Relaxed crystal structures

Si3PON5 (P1), relaxed in r2SCAN:
{"group": "P1", "cell": {"a": 5.232, "b": 5.257, "c": 4.761, "alpha": 89.74, "beta": 89.75, "gamma": 61.53}, "sites": [["Si", "1a", 0.018, 0.33, 0.28], ["Si", "1a", 0.3388, 0.0234, 0.7768], ["Si", "1a", 0.9931, 0.6777, 0.7747], ["P", "1a", 0.684, 0.9916, 0.2708], ["O", "1a", 0.2323, 0.7848, 0.7215], ["N", "1a", 0.7744, 0.2259, 0.2105], ["N", "1a", 0.1016, 0.3464, 0.6275], ["N", "1a", 0.3584, 0.0852, 0.1302], ["N", "1a", 0.6696, 0.9098, 0.6081], ["N", "1a", 0.9119, 0.6716, 0.126]]}

Si3PON5 (P21), relaxed in r2SCAN:
{"group": "P2_1", "cell": {"a": 5.369, "b": 4.764, "c": 9, "beta": 89.74}, "sites": [["Si", "2a", 0.1536, 0.2716, 0.1653], ["P", "2a", 0.1588, 0.2717, 0.8295], ["Si", "2a", 0.66, 0.28, 0.6737], ["Si", "2a", 0.6524, 0.2729, 0.3265], ["O", "2a", 0.7194, 0.2184, 0.4999], ["N", "2a", 0.2297, 0.2111, -0.0084], ["N", "2a", 0.1111, 0.6218, 0.2203], ["N", "2a", 0.1258, 0.6061, 0.7805], ["N", "2a", 0.6317, 0.6287, 0.7121], ["N", "2a", 0.6296, 0.6281, 0.2868]]}

Si3PON5 (Pc), relaxed in r2SCAN:
{"group": "Pn", "cell": {"a": 5.373, "b": 4.753, "c": 9.03, "beta": 89.67}, "sites": [["Si", "2a", 0.156, 0.0544, 0.173], ["P", "2a", 0.1537, 0.9521, 0.8362], ["Si", "2a", 0.8426, 0.5514, 0.1793], ["Si", "2a", 0.8425, 0.4499, 0.8338], ["O", "2a", 0.7789, 0.4983, 0.0068], ["N", "2a", 0.2262, 0.9965, -0.0012], ["N", "2a", 0.1219, 0.4029, 0.2232], ["N", "2a", 0.8634, 0.9055, 0.2206], ["N", "2a", 0.1196, 0.6159, 0.7869], ["N", "2a", 0.8799, 0.0981, 0.7907]]}
